Relaxed structures from a DFT study of the reaction PH2* + H* → PH* + H2(g) (elimination from an adsorbed fragment; the group's H leaves with the other site's H, and its P atom bonds to that site) at two neighbouring atoms of a step's edge (Si-PH2 and Si-H) on otherwise H-covered Si(001)-2×1 with unrebonded SB steps

They can include metastable forms and reference structures, such as a clean host or a free molecule. Learned potentials proposed many of the starting structures, and made any amorphous part.

A slab (H101PSi204), relaxed in r2SCAN+rVV10 with the first 128 atoms held:
306
Lattice="15.3748 0 0 0 30.7495 0 0 0 25" pbc="T T F"
H 1.922 0.789 6
H 5.766 0.789 6
H 9.609 0.789 6
H 13.453 0.789 6
H 1.922 3.055 6
H 5.766 3.055 6
H 9.609 3.055 6
H 13.453 3.055 6
H 1.922 4.633 6
H 5.766 4.633 6
H 9.609 4.633 6
H 13.453 4.633 6
H 1.922 6.899 6
H 5.766 6.899 6
H 9.609 6.899 6
H 13.453 6.899 6
H 1.922 8.476 6
H 5.766 8.476 6
H 9.609 8.476 6
H 13.453 8.476 6
H 1.922 10.742 6
H 5.766 10.742 6
H 9.609 10.742 6
H 13.453 10.742 6
H 1.922 12.32 6
H 5.766 12.32 6
H 9.609 12.32 6
H 13.453 12.32 6
H 1.922 14.586 6
H 5.766 14.586 6
H 9.609 14.586 6
H 13.453 14.586 6
H 1.922 16.164 6
H 5.766 16.164 6
H 9.609 16.164 6
H 13.453 16.164 6
H 1.922 18.43 6
H 5.766 18.43 6
H 9.609 18.43 6
H 13.453 18.43 6
H 1.922 20.007 6
H 5.766 20.007 6
H 9.609 20.007 6
H 13.453 20.007 6
H 1.922 22.273 6
H 5.766 22.273 6
H 9.609 22.273 6
H 13.453 22.273 6
H 1.922 23.851 6
H 5.766 23.851 6
H 9.609 23.851 6
H 13.453 23.851 6
H 1.922 26.117 6
H 5.766 26.117 6
H 9.609 26.117 6
H 13.453 26.117 6
H 1.922 27.695 6
H 5.766 27.695 6
H 9.609 27.695 6
H 13.453 27.695 6
H 1.922 29.961 6
H 5.766 29.961 6
H 9.609 29.961 6
H 13.453 29.961 6
Si 1.922 1.922 6.968
Si 5.766 1.922 6.968
Si 9.609 1.922 6.968
Si 13.453 1.922 6.968
Si 1.922 5.766 6.968
Si 5.766 5.766 6.968
Si 9.609 5.766 6.968
Si 13.453 5.766 6.968
Si 1.922 9.609 6.968
Si 5.766 9.609 6.968
Si 9.609 9.609 6.968
Si 13.453 9.609 6.968
Si 1.922 13.453 6.968
Si 5.766 13.453 6.968
Si 9.609 13.453 6.968
Si 13.453 13.453 6.968
Si 1.922 17.297 6.968
Si 5.766 17.297 6.968
Si 9.609 17.297 6.968
Si 13.453 17.297 6.968
Si 1.922 21.14 6.968
Si 5.766 21.14 6.968
Si 9.609 21.14 6.968
Si 13.453 21.14 6.968
Si 1.922 24.984 6.968
Si 5.766 24.984 6.968
Si 9.609 24.984 6.968
Si 13.453 24.984 6.968
Si 1.922 28.828 6.968
Si 5.766 28.828 6.968
Si 9.609 28.828 6.968
Si 13.453 28.828 6.968
Si 0 1.922 8.327
Si 3.844 1.922 8.327
Si 7.687 1.922 8.327
Si 11.531 1.922 8.327
Si 0 5.766 8.327
Si 3.844 5.766 8.327
Si 7.687 5.766 8.327
Si 11.531 5.766 8.327
Si 0 9.609 8.327
Si 3.844 9.609 8.327
Si 7.687 9.609 8.327
Si 11.531 9.609 8.327
Si 0 13.453 8.327
Si 3.844 13.453 8.327
Si 7.687 13.453 8.327
Si 11.531 13.453 8.327
Si 0 17.297 8.327
Si 3.844 17.297 8.327
Si 7.687 17.297 8.327
Si 11.531 17.297 8.327
Si 0 21.14 8.327
Si 3.844 21.14 8.327
Si 7.687 21.14 8.327
Si 11.531 21.14 8.327
Si 0 24.984 8.327
Si 3.844 24.984 8.327
Si 7.687 24.984 8.327
Si 11.531 24.984 8.327
Si 0 28.828 8.327
Si 3.844 28.828 8.327
Si 7.687 28.828 8.327
Si 11.531 28.828 8.327
Si 0 0.002 9.624
Si 3.844 0.001 9.624
Si 7.688 0.001 9.624
Si 11.531 0.001 9.624
Si 0.002 7.686 9.625
Si 3.845 7.686 9.624
Si 7.687 7.685 9.625
Si 11.534 7.685 9.622
Si 0.002 3.843 9.745
Si 3.839 3.841 9.74
Si 7.688 3.841 9.742
Si 11.536 3.84 9.739
Si 3.867 11.512 9.723
Si 7.669 11.513 9.72
Si 11.542 11.513 9.722
Si 15.357 11.513 9.717
Si 3.859 15.374 9.684
Si 7.667 15.371 9.689
Si 11.542 15.369 9.693
Si 15.351 15.372 9.687
Si 3.876 19.22 9.68
Si 7.653 19.22 9.68
Si 11.568 19.221 9.679
Si 15.341 19.219 9.681
Si 3.864 23.066 9.686
Si 7.667 23.066 9.686
Si 11.553 23.066 9.685
Si 15.356 23.066 9.686
Si 3.861 26.924 9.714
Si 7.67 26.924 9.713
Si 11.549 26.924 9.713
Si 15.358 26.924 9.714
Si 1.922 0.02 10.932
Si 5.766 0.003 10.932
Si 9.61 0.017 10.931
Si 13.453 0.006 10.932
Si 1.924 7.666 10.933
Si 5.766 7.68 10.935
Si 9.613 7.655 10.927
Si 13.454 7.68 10.933
Si 9.613 19.225 10.945
Si 1.919 15.328 10.995
Si 9.6 15.315 11.014
Si 1.922 19.22 10.953
Si 1.922 23.11 10.994
Si 9.611 23.113 10.991
Si 9.61 26.996 11.049
Si 5.76 3.831 11.139
Si 9.617 3.828 11.139
Si 13.455 3.842 11.15
Si 1.923 11.442 11.055
Si 9.602 11.433 11.069
Si 13.45 11.518 11.145
Si 5.761 15.396 11.093
Si 13.448 15.387 11.101
Si 5.763 19.228 11.121
Si 13.454 19.223 11.123
Si 5.765 23.057 11.098
Si 13.454 23.054 11.098
Si 5.765 26.921 11.139
Si 13.454 26.921 11.139
Si 1.922 26.994 11.052
Si 1.922 3.842 11.152
Si 5.774 11.516 11.16
Si 1.919 13.383 12.336
Si 1.922 17.288 12.267
Si 9.613 17.297 12.259
Si 1.922 21.152 12.267
Si 9.611 21.157 12.265
Si 1.923 25.056 12.334
Si 9.611 25.058 12.33
Si 1.922 1.83 12.416
Si 5.765 1.822 12.409
Si 9.611 1.826 12.414
Si 13.454 1.825 12.411
Si 5.755 5.843 12.392
Si 9.624 5.832 12.395
Si 1.923 5.854 12.415
Si 13.456 5.859 12.409
Si 1.927 9.485 12.403
Si 5.776 9.491 12.43
Si 9.607 9.465 12.406
Si 13.453 9.5 12.411
Si 9.592 13.363 12.373
Si 1.922 28.949 12.399
Si 5.766 28.934 12.408
Si 9.61 28.948 12.4
Si 13.454 28.935 12.407
Si 5.766 13.501 12.496
Si 13.446 13.484 12.5
Si 5.762 17.308 12.515
Si 13.454 17.3 12.519
Si 13.454 21.147 12.52
Si 5.765 21.151 12.52
Si 5.766 24.96 12.495
Si 13.455 24.959 12.494
Si 0 1.21 13.629
Si 3.845 1.209 13.628
Si 7.687 1.211 13.626
Si 11.533 1.209 13.628
Si 7.691 6.408 13.592
Si 0.001 6.475 13.628
Si 3.848 6.468 13.627
Si 11.533 6.465 13.625
Si 7.695 8.801 13.617
Si 0.003 8.886 13.625
Si 3.846 8.881 13.633
Si 11.532 8.876 13.626
Si 0.001 29.548 13.624
Si 3.843 29.547 13.624
Si 7.688 29.548 13.623
Si 11.531 29.547 13.624
Si 7.799 17.364 13.74
Si 0.067 13.484 13.77
Si 3.772 13.486 13.768
Si 11.458 13.488 13.788
Si 7.736 13.551 13.804
Si 0.111 17.302 13.761
Si 3.733 17.303 13.761
Si 11.422 17.314 13.756
Si 0.111 21.143 13.761
Si 3.733 21.144 13.761
Si 7.799 21.172 13.757
Si 11.422 21.151 13.758
Si 0.072 24.96 13.768
Si 3.774 24.96 13.768
Si 7.76 24.978 13.765
Si 11.462 24.966 13.765
H 0.083 12.268 14.643
H 3.762 12.269 14.64
H 0.088 26.178 14.638
H 3.756 26.178 14.639
H 7.777 26.205 14.622
H 11.445 26.186 14.632
H 11.47 12.282 14.675
H 3.849 1.738 15.024
H 7.685 1.74 15.022
H 11.534 1.738 15.024
H 15.372 1.738 15.025
H 3.853 5.932 15.021
H 7.689 5.886 14.991
H 11.531 5.931 15.02
H 15.373 5.945 15.024
H 7.729 9.211 15.045
H 0.009 9.415 15.021
H 3.832 9.405 15.03
H 11.521 9.405 15.022
Si 0.715 15.392 14.996
Si 3.127 15.393 14.996
Si 10.812 15.412 14.995
Si 8.405 15.474 14.968
Si 0.718 19.222 14.979
Si 3.125 19.223 14.979
Si 10.814 19.234 14.977
Si 8.408 19.262 14.976
Si 0.717 23.053 14.996
Si 3.128 23.053 14.996
Si 8.406 23.077 14.995
Si 10.817 23.062 14.994
H 0.008 29.018 15.019
H 3.835 29.017 15.019
H 7.695 29.021 15.019
H 11.524 29.017 15.019
P 7.491 11.932 15.395
H 8.882 11.712 15.6
H 0.179 15.411 16.389
H 3.663 15.41 16.389
H 11.34 15.436 16.391
H 7.853 15.467 16.356
H 0.181 19.222 16.372
H 3.662 19.222 16.372
H 7.865 19.241 16.367
H 11.352 19.231 16.37
H 0.18 23.034 16.388
H 3.664 23.034 16.389
H 7.868 23.047 16.387
H 11.354 23.041 16.387
H 7.4 12.879 16.451

A slab (H99PSi204), relaxed in r2SCAN+rVV10 with the first 128 atoms held:
304
Lattice="15.3748 0 0 0 30.7495 0 0 0 25" pbc="T T F"
H 1.922 0.789 6
H 5.766 0.789 6
H 9.609 0.789 6
H 13.453 0.789 6
H 1.922 3.055 6
H 5.766 3.055 6
H 9.609 3.055 6
H 13.453 3.055 6
H 1.922 4.633 6
H 5.766 4.633 6
H 9.609 4.633 6
H 13.453 4.633 6
H 1.922 6.899 6
H 5.766 6.899 6
H 9.609 6.899 6
H 13.453 6.899 6
H 1.922 8.476 6
H 5.766 8.476 6
H 9.609 8.476 6
H 13.453 8.476 6
H 1.922 10.742 6
H 5.766 10.742 6
H 9.609 10.742 6
H 13.453 10.742 6
H 1.922 12.32 6
H 5.766 12.32 6
H 9.609 12.32 6
H 13.453 12.32 6
H 1.922 14.586 6
H 5.766 14.586 6
H 9.609 14.586 6
H 13.453 14.586 6
H 1.922 16.164 6
H 5.766 16.164 6
H 9.609 16.164 6
H 13.453 16.164 6
H 1.922 18.43 6
H 5.766 18.43 6
H 9.609 18.43 6
H 13.453 18.43 6
H 1.922 20.007 6
H 5.766 20.007 6
H 9.609 20.007 6
H 13.453 20.007 6
H 1.922 22.273 6
H 5.766 22.273 6
H 9.609 22.273 6
H 13.453 22.273 6
H 1.922 23.851 6
H 5.766 23.851 6
H 9.609 23.851 6
H 13.453 23.851 6
H 1.922 26.117 6
H 5.766 26.117 6
H 9.609 26.117 6
H 13.453 26.117 6
H 1.922 27.695 6
H 5.766 27.695 6
H 9.609 27.695 6
H 13.453 27.695 6
H 1.922 29.961 6
H 5.766 29.961 6
H 9.609 29.961 6
H 13.453 29.961 6
Si 1.922 1.922 6.968
Si 5.766 1.922 6.968
Si 9.609 1.922 6.968
Si 13.453 1.922 6.968
Si 1.922 5.766 6.968
Si 5.766 5.766 6.968
Si 9.609 5.766 6.968
Si 13.453 5.766 6.968
Si 1.922 9.609 6.968
Si 5.766 9.609 6.968
Si 9.609 9.609 6.968
Si 13.453 9.609 6.968
Si 1.922 13.453 6.968
Si 5.766 13.453 6.968
Si 9.609 13.453 6.968
Si 13.453 13.453 6.968
Si 1.922 17.297 6.968
Si 5.766 17.297 6.968
Si 9.609 17.297 6.968
Si 13.453 17.297 6.968
Si 1.922 21.14 6.968
Si 5.766 21.14 6.968
Si 9.609 21.14 6.968
Si 13.453 21.14 6.968
Si 1.922 24.984 6.968
Si 5.766 24.984 6.968
Si 9.609 24.984 6.968
Si 13.453 24.984 6.968
Si 1.922 28.828 6.968
Si 5.766 28.828 6.968
Si 9.609 28.828 6.968
Si 13.453 28.828 6.968
Si 0 1.922 8.327
Si 3.844 1.922 8.327
Si 7.687 1.922 8.327
Si 11.531 1.922 8.327
Si 0 5.766 8.327
Si 3.844 5.766 8.327
Si 7.687 5.766 8.327
Si 11.531 5.766 8.327
Si 0 9.609 8.327
Si 3.844 9.609 8.327
Si 7.687 9.609 8.327
Si 11.531 9.609 8.327
Si 0 13.453 8.327
Si 3.844 13.453 8.327
Si 7.687 13.453 8.327
Si 11.531 13.453 8.327
Si 0 17.297 8.327
Si 3.844 17.297 8.327
Si 7.687 17.297 8.327
Si 11.531 17.297 8.327
Si 0 21.14 8.327
Si 3.844 21.14 8.327
Si 7.687 21.14 8.327
Si 11.531 21.14 8.327
Si 0 24.984 8.327
Si 3.844 24.984 8.327
Si 7.687 24.984 8.327
Si 11.531 24.984 8.327
Si 0 28.828 8.327
Si 3.844 28.828 8.327
Si 7.687 28.828 8.327
Si 11.531 28.828 8.327
Si 0 0.001 9.624
Si 3.844 0.001 9.624
Si 7.688 0.002 9.624
Si 11.531 0.002 9.624
Si 0.001 7.684 9.623
Si 3.843 7.684 9.623
Si 7.691 7.685 9.623
Si 11.528 7.685 9.623
Si 0.001 3.842 9.744
Si 3.843 3.842 9.744
Si 7.688 3.843 9.744
Si 11.53 3.843 9.744
Si 3.864 11.516 9.723
Si 7.673 11.512 9.714
Si 11.545 11.512 9.714
Si 15.354 11.516 9.723
Si 3.882 15.356 9.715
Si 7.628 15.384 9.66
Si 11.591 15.384 9.66
Si 15.336 15.356 9.715
Si 3.876 19.218 9.681
Si 7.653 19.22 9.683
Si 11.565 19.22 9.683
Si 15.343 19.218 9.681
Si 3.863 23.065 9.686
Si 7.667 23.066 9.686
Si 11.552 23.066 9.686
Si 15.356 23.065 9.686
Si 3.86 26.923 9.714
Si 7.67 26.924 9.714
Si 11.549 26.924 9.714
Si 15.358 26.923 9.714
Si 9.609 15.474 10.847
Si 1.922 0.018 10.932
Si 5.766 0.003 10.932
Si 9.609 0.025 10.932
Si 13.453 0.003 10.932
Si 1.922 7.662 10.932
Si 5.767 7.666 10.927
Si 9.609 7.687 10.934
Si 13.452 7.666 10.927
Si 1.922 15.313 11.004
Si 1.922 19.212 10.955
Si 9.609 19.253 10.954
Si 1.922 23.106 10.996
Si 9.609 23.127 10.992
Si 9.609 27.002 11.049
Si 5.765 3.837 11.149
Si 13.453 3.837 11.149
Si 1.922 11.441 11.059
Si 9.609 11.474 11.053
Si 5.763 19.21 11.122
Si 13.455 19.21 11.122
Si 5.764 23.048 11.099
Si 13.454 23.048 11.099
Si 5.765 26.918 11.139
Si 13.454 26.918 11.14
Si 1.922 26.991 11.053
Si 1.922 3.84 11.152
Si 9.609 3.845 11.15
Si 5.778 11.496 11.153
Si 13.441 11.496 11.153
Si 5.796 15.328 11.17
Si 13.423 15.328 11.17
Si 9.609 13.571 12.106
Si 1.922 17.278 12.27
Si 9.609 17.329 12.262
Si 1.922 21.145 12.268
Si 9.609 21.178 12.269
Si 1.922 25.051 12.335
Si 9.609 25.068 12.333
Si 1.922 1.828 12.416
Si 5.765 1.822 12.41
Si 9.609 1.835 12.417
Si 13.454 1.822 12.41
Si 1.922 5.85 12.414
Si 5.766 5.851 12.409
Si 9.609 5.862 12.403
Si 13.453 5.851 12.409
Si 1.922 9.481 12.401
Si 5.768 9.478 12.404
Si 9.609 9.511 12.417
Si 13.451 9.478 12.404
Si 1.922 13.373 12.353
Si 1.922 28.947 12.399
Si 5.766 28.932 12.408
Si 13.453 28.933 12.408
Si 9.609 28.954 12.398
Si 5.763 17.288 12.525
Si 13.456 17.287 12.525
Si 5.764 21.138 12.52
Si 13.454 21.138 12.52
Si 5.764 24.954 12.494
Si 13.454 24.954 12.494
Si 5.856 13.384 12.607
Si 13.363 13.384 12.607
Si -0.001 1.208 13.629
Si 3.845 1.208 13.628
Si 7.687 1.211 13.628
Si 11.532 1.211 13.628
Si -0.001 6.467 13.627
Si 3.845 6.467 13.627
Si 7.688 6.469 13.621
Si 11.53 6.469 13.621
Si 0 8.878 13.623
Si 3.844 8.878 13.623
Si 7.69 8.878 13.625
Si 11.529 8.878 13.625
Si 0.001 29.546 13.624
Si 3.843 29.546 13.624
Si 7.688 29.549 13.624
Si 11.53 29.549 13.624
Si 0.056 13.448 13.801
Si 3.788 13.448 13.801
Si 8.012 13.494 13.775
Si 11.206 13.494 13.775
Si 0.113 17.286 13.766
Si 3.731 17.286 13.766
Si 7.791 17.334 13.754
Si 11.427 17.334 13.754
Si 0.111 21.132 13.761
Si 3.733 21.132 13.761
Si 7.797 21.162 13.76
Si 11.422 21.162 13.76
Si 0.071 24.952 13.769
Si 3.773 24.952 13.769
Si 7.757 24.972 13.766
Si 11.462 24.972 13.766
H 0.087 26.168 14.643
H 3.756 26.167 14.643
H 7.767 26.194 14.63
H 11.451 26.194 14.63
P 9.609 11.999 14.673
H 0.136 12.246 14.69
H 3.708 12.246 14.69
H 3.847 1.736 15.025
H 7.683 1.739 15.025
H 11.536 1.739 15.025
H 15.371 1.736 15.025
H 3.847 5.938 15.023
H 7.689 5.938 15.017
H 11.529 5.937 15.017
H 15.372 5.938 15.023
H 0.002 9.409 15.018
H 3.842 9.409 15.018
H 7.675 9.396 15.025
H 11.544 9.396 15.025
Si 0.714 15.373 15.002
Si 3.129 15.373 15.002
Si 8.418 15.45 14.992
Si 10.801 15.45 14.991
Si 0.718 19.211 14.981
Si 3.126 19.211 14.981
Si 8.407 19.247 14.975
Si 10.812 19.247 14.975
Si 0.716 23.043 14.995
Si 3.128 23.043 14.995
Si 8.403 23.07 14.997
Si 10.815 23.07 14.997
H 0.008 29.016 15.019
H 3.835 29.016 15.019
H 7.697 29.019 15.019
H 11.521 29.019 15.019
H 9.61 12.367 16.051
H 0.189 15.409 16.399
H 3.654 15.409 16.399
H 7.839 15.394 16.367
H 11.379 15.394 16.366
H 0.182 19.213 16.374
H 3.662 19.213 16.374
H 7.868 19.236 16.367
H 11.35 19.236 16.367
H 0.18 23.025 16.388
H 3.663 23.025 16.388
H 7.867 23.048 16.39
H 11.352 23.048 16.39
